Relaxed structures from a DFT study of Mg on Si's site at the 90° Shockley partial in Si (Fd-3m)

They can include metastable forms and reference structures, such as a clean host or a free molecule. Learned potentials proposed many of the starting structures, and made any amorphous part.

The defect in the dipole's cell (MgSi575, charge -2), relaxed in r2SCAN:
576
Lattice="18.8602 -18.9094 0.0129 21.0645 18.9094 -0.0214 0 0 15.3992" pbc="T T T"
Si 19.645 -16.149 0.019
Si 21.832 -15.348 0.019
Si 15.076 -12.996 0.012
Si 21.74 -12.991 0.013
Si 17.295 -12.2 0.016
Si 23.924 -12.162 0.012
Si 10.547 -9.871 0.011
Si 17.266 -9.835 0.012
Si 23.9 -9.821 0.008
Si 19.49 -9.051 0.011
Si 19.522 -6.691 0.011
Si 26.128 -6.702 0.001
Si 8.257 -5.883 0.009
Si 15.068 -5.898 0.004
Si 21.749 -5.9 0.008
Si 28.339 -5.934 0.024
Si 28.381 -3.592 0.031
Si 15.166 -3.532 0.004
Si 21.856 -3.542 0.007
Si 3.677 -2.756 0.02
Si 17.438 -2.759 0.005
Si 24.09 -2.75 -0.002
Si 17.733 -0.409 0.014
Si 1.081 0.396 0.032
Si 19.97 0.394 -0.004
Si 20.239 2.746 0.015
Si 34.072 2.716 0.03
Si 7.342 2.791 -0.001
Si 13.742 2.893 0.016
Si 29.379 3.409 0.035
Si 22.48 3.538 0.015
Si 15.951 3.603 0.006
Si 36.267 3.55 0.025
Si 29.364 5.816 -0.009
Si 16.017 5.938 0.008
Si 22.621 5.898 0.002
Si 31.609 6.635 -0.011
Si 18.228 6.708 0.002
Si 24.874 6.666 -0.01
Si 24.895 9.039 0.001
Si 11.644 9.063 -0.01
Si 18.249 9.055 0.005
Si 13.85 9.826 0.024
Si 20.458 9.846 -0.003
Si 27.121 9.854 0.022
Si 20.421 12.202 -0.003
Si 27.094 12.22 0.011
Si 16.023 12.934 -0.007
Si 22.631 12.993 -0.005
Si 22.534 15.352 -0.006
Si 18.106 16.132 -0.006
Si 3.346 -0.397 0.081
Si 7.629 0.428 0.071
Si 13.826 12.159 0.057
Si 30.599 -2.883 0.175
Si 13.346 0.611 0.263
Si 31.149 -0.655 0.701
Si 11.132 0.616 1.254
Si 33.353 -0.616 1.684
Si 11.717 -3.427 1.805
Si 10.576 2.867 1.758
Si 18.428 -12.986 1.938
Si 25.027 -12.959 1.922
Si 13.897 -12.259 1.935
Si 20.634 -12.196 1.937
Si 13.893 -9.866 1.927
Si 20.601 -9.84 1.933
Si 27.189 -9.82 1.907
Si 16.132 -9.064 1.938
Si 29.406 -9.096 1.927
Si 9.43 -9.047 1.938
Si 22.809 -9.04 1.934
Si 29.402 -6.778 1.934
Si 16.167 -6.688 1.94
Si 22.838 -6.69 1.932
Si 9.432 -6.642 1.928
Si 18.414 -5.908 1.937
Si 25.052 -5.907 1.925
Si 11.684 -5.827 1.867
Si 25.143 -3.555 1.926
Si 18.519 -3.544 1.939
Si 33.754 -2.908 1.938
Si 20.771 -2.752 1.929
Si 14.054 -2.703 1.908
Si 21.047 -0.399 1.912
Si 27.616 -0.425 1.875
Si 23.32 0.39 1.859
Si 37.716 0.401 1.923
Si 23.624 2.74 1.911
Si 4.083 2.762 1.931
Si 16.956 2.754 1.94
Si 32.739 3.379 1.925
Si 19.179 3.545 1.939
Si 25.927 3.482 1.895
Si 6.232 3.609 1.903
Si 12.708 3.73 1.919
Si 32.721 5.796 1.914
Si 19.298 5.9 1.929
Si 25.994 5.861 1.911
Si 12.735 6.037 1.93
Si 28.261 6.618 1.938
Si 14.95 6.737 1.933
Si 21.525 6.695 1.925
Si 8.344 6.768 1.862
Si 28.265 9.023 1.931
Si 14.955 9.064 1.944
Si 21.556 9.055 1.927
Si 17.154 9.844 1.93
Si 23.782 9.841 1.923
Si 17.118 12.186 1.932
Si 23.754 12.208 1.924
Si 19.309 12.987 1.924
Si 25.973 13.02 1.932
Si 19.211 15.337 1.919
Si 21.396 16.142 1.919
Si 21.084 18.501 1.931
Si 16.354 -16.144 1.956
Si 18.547 -15.342 1.953
Si 31.599 -6.025 2.029
Si 4.828 -3.527 1.953
Si 27.359 -2.782 1.957
Si 7.055 -2.705 1.956
Si 14.526 -0.375 2.01
Si 4.479 0.415 2.001
Si 16.742 0.399 1.962
Si 30.377 2.651 2.036
Si 31.581 -3.705 2.104
Si 6.792 -0.339 2.106
Si 29.815 0.339 2.327
Si 11.229 -0.344 3.461
Si 34.255 0.334 3.696
Si 9.468 3.683 3.694
Si 26.092 -9.068 3.839
Si 12.774 -9.037 3.845
Si 26.096 -6.74 3.85
Si 12.791 -6.636 3.823
Si 24.078 -2.757 3.848
Si 10.655 -2.65 3.752
Si 24.299 -0.402 3.821
Si 36.567 -0.416 3.794
Si 26.52 0.369 3.773
Si 33.989 2.705 3.829
Si 13.675 2.782 3.826
Si 22.528 3.535 3.84
Si 36.218 3.529 3.837
Si 22.634 5.901 3.844
Si 9.451 6.007 3.764
Si 24.884 6.675 3.838
Si 24.912 9.053 3.842
Si 27.153 9.855 3.849
Si 20.412 12.193 3.849
Si 27.143 12.25 3.844
Si 22.619 12.983 3.846
Si 22.518 15.34 3.843
Si 18.107 16.145 3.843
Si 19.671 -16.143 3.871
Si 21.85 -15.34 3.871
Si 15.066 -13.013 3.857
Si 21.74 -12.99 3.862
Si 17.29 -12.215 3.86
Si 23.93 -12.192 3.857
Si 10.545 -9.878 3.86
Si 17.264 -9.85 3.858
Si 23.894 -9.849 3.855
Si 19.489 -9.06 3.857
Si 19.523 -6.7 3.856
Si 28.311 -6.038 3.855
Si 15.052 -5.872 3.863
Si 21.747 -5.904 3.855
Si 8.32 -5.807 3.862
Si 28.331 -3.73 3.864
Si 34.818 -3.616 3.89
Si 15.126 -3.495 3.869
Si 21.852 -3.549 3.851
Si 8.307 -3.391 3.853
Si 3.65 -2.758 3.866
Si 17.42 -2.744 3.865
Si 3.335 -0.401 3.873
Si 17.722 -0.395 3.92
Si 1.106 0.406 3.85
Si 13.425 0.424 3.9
Si 19.994 0.395 3.87
Si 20.272 2.747 3.852
Si 26.987 2.7 3.87
Si 7.296 2.893 3.857
Si 15.888 3.554 3.855
Si 29.353 5.816 3.907
Si 15.991 5.906 3.858
Si 31.609 6.626 3.851
Si 18.208 6.687 3.851
Si 11.643 6.772 3.852
Si 18.237 9.037 3.852
Si 11.64 9.091 3.859
Si 13.861 9.807 3.88
Si 20.445 9.837 3.851
Si 13.846 12.126 3.915
Si 16.022 12.951 3.867
Si 30.466 -2.87 4.03
Si 29.332 3.414 3.975
Si 7.702 0.603 4.123
Si 29.908 -0.616 4.537
Si 9.905 0.607 5.124
Si 27.692 -0.613 5.529
Si 10.443 2.851 5.628
Si 11.707 -3.438 5.737
Si 33.405 -0.429 5.729
Si 37.7 0.395 5.712
Si 8.358 6.749 5.714
Si 21.103 18.509 5.746
Si 16.325 -16.152 5.778
Si 18.527 -15.355 5.785
Si 18.418 -12.996 5.789
Si 25.026 -12.944 5.796
Si 13.939 -12.212 5.782
Si 20.625 -12.206 5.787
Si 20.591 -9.851 5.785
Si 13.914 -9.835 5.769
Si 27.196 -9.828 5.759
Si 9.428 -9.053 5.789
Si 22.798 -9.059 5.779
Si 29.401 -9.064 5.794
Si 16.149 -9.05 5.78
Si 9.431 -6.651 5.784
Si 16.181 -6.683 5.777
Si 22.82 -6.713 5.781
Si 29.398 -6.743 5.803
Si 31.604 -6.007 5.842
Si 18.425 -5.906 5.78
Si 25.03 -5.942 5.775
Si 11.678 -5.835 5.762
Si 25.092 -3.607 5.778
Si 4.814 -3.546 5.777
Si 18.533 -3.548 5.778
Si 27.302 -2.897 5.771
Si 20.783 -2.751 5.778
Si 33.699 -2.792 5.79
Si 7.025 -2.709 5.77
Si 14.014 -2.698 5.816
Si 21.066 -0.402 5.788
Si 4.319 0.409 5.824
Si 16.582 0.405 5.841
Si 23.306 0.402 5.771
Si 16.942 2.748 5.777
Si 4.087 2.774 5.786
Si 23.601 2.753 5.779
Si 19.174 3.537 5.765
Si 25.883 3.519 5.785
Si 32.864 3.5 5.789
Si 6.242 3.631 5.802
Si 12.654 3.584 5.755
Si 12.703 5.928 5.763
Si 19.296 5.896 5.773
Si 25.978 5.888 5.778
Si 32.782 5.876 5.776
Si 14.916 6.693 5.786
Si 21.526 6.686 5.769
Si 28.237 6.659 5.81
Si 14.938 9.031 5.803
Si 21.555 9.047 5.77
Si 28.254 9.048 5.784
Si 17.145 9.814 5.779
Si 23.783 9.829 5.77
Si 17.12 12.156 5.778
Si 23.75 12.196 5.767
Si 19.305 12.986 5.774
Si 25.967 13.003 5.763
Si 19.213 15.344 5.77
Si 21.402 16.145 5.769
Si 31.577 -3.687 5.9
Si 6.526 -0.374 5.884
Si 14.261 -0.336 5.944
Si 30.628 2.681 5.871
Si 31.218 0.374 6.192
Si 9.813 -0.374 7.309
Si 10.407 -2.681 7.595
Si 24.455 -0.41 7.642
Si 26.78 0.332 7.551
Si 34.514 0.375 7.613
Si 9.465 3.677 7.588
Si 9.443 5.999 7.641
Si 19.646 -16.149 7.718
Si 21.833 -15.348 7.72
Si 15.077 -12.994 7.714
Si 21.74 -12.99 7.713
Si 17.295 -12.2 7.714
Si 23.924 -12.161 7.712
Si 10.547 -9.872 7.717
Si 17.266 -9.835 7.711
Si 23.901 -9.82 7.708
Si 12.782 -9.057 7.697
Si 19.49 -9.051 7.71
Si 26.108 -9.038 7.685
Si 12.812 -6.671 7.673
Si 19.522 -6.691 7.71
Si 26.129 -6.7 7.7
Si 8.258 -5.883 7.708
Si 15.067 -5.899 7.703
Si 21.749 -5.901 7.707
Si 28.341 -5.929 7.723
Si 28.389 -3.586 7.735
Si 34.801 -3.63 7.692
Si 8.184 -3.511 7.697
Si 15.165 -3.533 7.702
Si 21.855 -3.542 7.708
Si 3.678 -2.756 7.72
Si 17.438 -2.759 7.702
Si 24.09 -2.752 7.701
Si 17.732 -0.409 7.708
Si 36.72 -0.411 7.668
Si 1.082 0.397 7.733
Si 19.967 0.394 7.688
Si 20.235 2.746 7.691
Si 27.03 2.694 7.679
Si 34.063 2.718 7.706
Si 7.343 2.791 7.703
Si 13.742 2.893 7.715
Si 29.36 3.414 7.733
Si 22.474 3.54 7.685
Si 15.951 3.603 7.705
Si 36.258 3.551 7.687
Si 29.358 5.82 7.727
Si 16.017 5.938 7.709
Si 22.619 5.899 7.698
Si 31.607 6.634 7.702
Si 11.647 6.741 7.683
Si 18.228 6.707 7.702
Si 24.87 6.668 7.711
Si 24.894 9.04 7.699
Si 11.644 9.064 7.691
Si 18.25 9.053 7.705
Si 13.85 9.828 7.727
Si 20.458 9.846 7.698
Si 27.122 9.851 7.7
Si 20.422 12.203 7.697
Si 27.095 12.218 7.69
Si 16.019 12.944 7.692
Si 22.631 12.993 7.695
Si 22.535 15.352 7.694
Si 18.1 16.134 7.692
Si 3.347 -0.397 7.782
Si 7.63 0.428 7.771
Si 13.824 12.161 7.762
Si 30.603 -2.851 7.856
Si 13.347 0.611 7.962
Si 31.109 -0.601 8.384
Si 11.134 0.616 8.954
Si 33.322 -0.594 9.373
Si 11.719 -3.425 9.504
Si 10.579 2.867 9.459
Si 16.329 -16.144 9.641
Si 18.529 -15.346 9.644
Si 18.423 -12.989 9.638
Si 25.026 -12.958 9.622
Si 13.89 -12.258 9.635
Si 20.63 -12.198 9.636
Si 13.894 -9.863 9.63
Si 20.599 -9.843 9.632
Si 27.189 -9.818 9.607
Si 16.132 -9.063 9.637
Si 29.406 -9.092 9.627
Si 9.43 -9.043 9.643
Si 22.807 -9.042 9.633
Si 29.401 -6.772 9.634
Si 16.167 -6.687 9.639
Si 22.836 -6.693 9.631
Si 9.435 -6.64 9.628
Si 18.412 -5.909 9.635
Si 25.052 -5.908 9.624
Si 11.686 -5.822 9.567
Si 25.145 -3.557 9.628
Si 4.831 -3.534 9.649
Si 18.516 -3.545 9.637
Si 33.74 -2.886 9.633
Si 20.764 -2.754 9.627
Si 14.056 -2.701 9.607
Si 21.036 -0.401 9.606
Si 27.617 -0.416 9.604
Si 23.301 0.387 9.558
Si 37.705 0.402 9.619
Si 23.582 2.744 9.586
Si 30.48 2.657 9.638
Si 4.079 2.761 9.634
Si 16.964 2.754 9.635
Si 32.761 3.369 9.596
Si 19.189 3.543 9.63
Si 25.856 3.468 9.608
Si 6.229 3.609 9.605
Si 12.712 3.73 9.621
Si 32.718 5.792 9.626
Si 19.3 5.898 9.627
Si 26.002 5.853 9.621
Si 12.736 6.037 9.63
Si 14.951 6.738 9.634
Si 21.525 6.692 9.625
Si 8.344 6.769 9.562
Si 28.253 9.046 9.611
Si 14.955 9.066 9.646
Si 21.558 9.053 9.625
Si 17.155 9.846 9.629
Si 23.784 9.841 9.624
Si 17.117 12.188 9.628
Si 23.755 12.207 9.622
Si 19.309 12.988 9.623
Si 25.978 13.01 9.625
Si 19.208 15.339 9.617
Si 21.394 16.143 9.617
Si 21.077 18.502 9.628
Si 31.592 -6.001 9.724
Si 27.362 -2.775 9.658
Si 7.056 -2.707 9.656
Si 14.528 -0.374 9.707
Si 4.479 0.414 9.701
Si 16.746 0.4 9.659
Si 28.258 6.666 9.66
Si 31.566 -3.676 9.799
Si 6.791 -0.34 9.806
Si 29.811 0.4 10.035
Si 11.232 -0.343 11.161
Si 34.242 0.337 11.394
Si 9.469 3.684 11.394
Si 26.091 -9.066 11.539
Si 12.787 -9.009 11.544
Si 26.096 -6.739 11.55
Si 12.803 -6.618 11.523
Si 21.828 -3.574 11.55
Si 24.044 -2.797 11.546
Si 10.657 -2.65 11.452
Si 24.242 -0.462 11.516
Si 36.556 -0.415 11.49
Si 26.423 0.318 11.469
Si 1.101 0.404 11.548
Si 26.821 2.602 11.549
Si 33.979 2.706 11.534
Si 13.684 2.781 11.526
Si 22.521 3.534 11.54
Si 36.205 3.523 11.535
Si 22.634 5.899 11.544
Si 9.452 6.008 11.463
Si 24.884 6.675 11.538
Si 31.601 6.668 11.547
Si 18.239 9.036 11.55
Si 24.915 9.053 11.542
Si 20.413 12.192 11.548
Si 27.144 12.249 11.545
Si 22.621 12.983 11.545
Si 22.517 15.34 11.541
Si 18.105 16.147 11.541
Si 19.652 -16.145 11.569
Si 21.836 -15.342 11.57
Si 15.059 -13.018 11.556
Si 21.736 -12.991 11.561
Si 17.282 -12.22 11.56
Si 23.927 -12.193 11.557
Si 10.574 -9.856 11.559
Si 17.259 -9.855 11.558
Si 23.893 -9.85 11.555
Si 19.482 -9.069 11.557
Si 19.513 -6.712 11.556
Si 28.31 -6.031 11.555
Si 15.06 -5.861 11.562
Si 21.733 -5.922 11.554
Si 8.321 -5.807 11.562
Si 28.335 -3.722 11.565
Si 34.814 -3.613 11.579
Si 15.132 -3.487 11.569
Si 8.308 -3.391 11.553
Si 3.652 -2.765 11.564
Si 17.423 -2.74 11.565
Si 3.333 -0.405 11.571
Si 17.724 -0.392 11.62
Si 13.429 0.424 11.599
Si 19.993 0.396 11.57
Si 20.27 2.748 11.552
Si 7.297 2.893 11.556
Si 15.899 3.552 11.556
Si 15.994 5.904 11.558
Si 29.363 5.923 11.595
Si 18.21 6.685 11.551
Si 11.644 6.774 11.551
Si 11.64 9.093 11.558
Si 13.857 9.818 11.578
Si 20.448 9.835 11.55
Si 27.155 9.859 11.551
Si 13.839 12.14 11.61
Si 16.019 12.955 11.561
Si 30.459 -2.834 11.729
Mg 29.275 3.361 11.745
Si 7.703 0.602 11.823
Si 29.914 -0.572 12.252
Si 9.907 0.607 12.823
Si 27.681 -0.597 13.207
Si 10.446 2.851 13.326
Si 11.709 -3.435 13.438
Si 33.429 -0.454 13.436
Si 37.694 0.394 13.409
Si 8.358 6.75 13.413
Si 21.099 18.509 13.445
Si 16.305 -16.154 13.487
Si 18.511 -15.358 13.491
Si 18.413 -12.999 13.488
Si 25.025 -12.944 13.495
Si 13.93 -12.215 13.481
Si 20.622 -12.209 13.488
Si 20.588 -9.853 13.485
Si 13.915 -9.835 13.466
Si 27.196 -9.827 13.459
Si 16.149 -9.05 13.481
Si 22.796 -9.06 13.479
Si 29.401 -9.062 13.493
Si 9.428 -9.049 13.483
Si 16.18 -6.682 13.477
Si 22.818 -6.714 13.481
Si 29.398 -6.741 13.501
Si 9.433 -6.65 13.485
Si 31.601 -5.993 13.543
Si 18.423 -5.907 13.48
Si 25.029 -5.942 13.476
Si 11.68 -5.831 13.461
Si 4.815 -3.551 13.48
Si 25.093 -3.607 13.476
Si 18.53 -3.548 13.479
Si 27.303 -2.883 13.469
Si 20.778 -2.754 13.479
Si 33.713 -2.808 13.493
Si 7.025 -2.71 13.47
Si 14.017 -2.695 13.517
Si 21.059 -0.403 13.491
Si 4.318 0.408 13.522
Si 16.587 0.406 13.544
Si 23.293 0.4 13.467
Si 16.951 2.748 13.483
Si 4.082 2.773 13.482
Si 23.57 2.757 13.499
Si 19.185 3.536 13.475
Si 25.832 3.503 13.46
Si 32.896 3.491 13.529
Si 6.238 3.631 13.499
Si 12.658 3.583 13.453
Si 12.704 5.928 13.461
Si 19.298 5.896 13.475
Si 25.991 5.878 13.464
Si 32.775 5.869 13.462
Si 14.917 6.694 13.483
Si 21.527 6.683 13.47
Si 28.24 6.703 13.485
Si 14.938 9.034 13.498
Si 21.558 9.045 13.472
Si 28.244 9.07 13.508
Si 17.146 9.814 13.475
Si 23.785 9.829 13.469
Si 17.12 12.156 13.472
Si 23.75 12.195 13.467
Si 19.305 12.986 13.471
Si 25.97 12.995 13.469
Si 19.213 15.343 13.467
Si 21.401 16.146 13.467
Si 31.575 -3.669 13.595
Si 6.525 -0.375 13.582
Si 14.264 -0.334 13.646
Si 30.75 2.589 13.683
Si 31.265 0.325 13.945
Si 9.812 -0.373 15.008
Si 26.776 0.339 15.229
Si 10.407 -2.681 15.295
Si 24.453 -0.407 15.333
Si 34.525 0.369 15.319
Si 27.041 2.7 15.336
Si 9.465 3.676 15.285
Si 9.443 5.999 15.34
Si 12.783 -9.057 15.394
Si 26.107 -9.04 15.385
Si 12.813 -6.671 15.373
Si 34.812 -3.644 15.393
Si 8.184 -3.511 15.398
Si 36.73 -0.413 15.373
Si 11.647 6.741 15.381
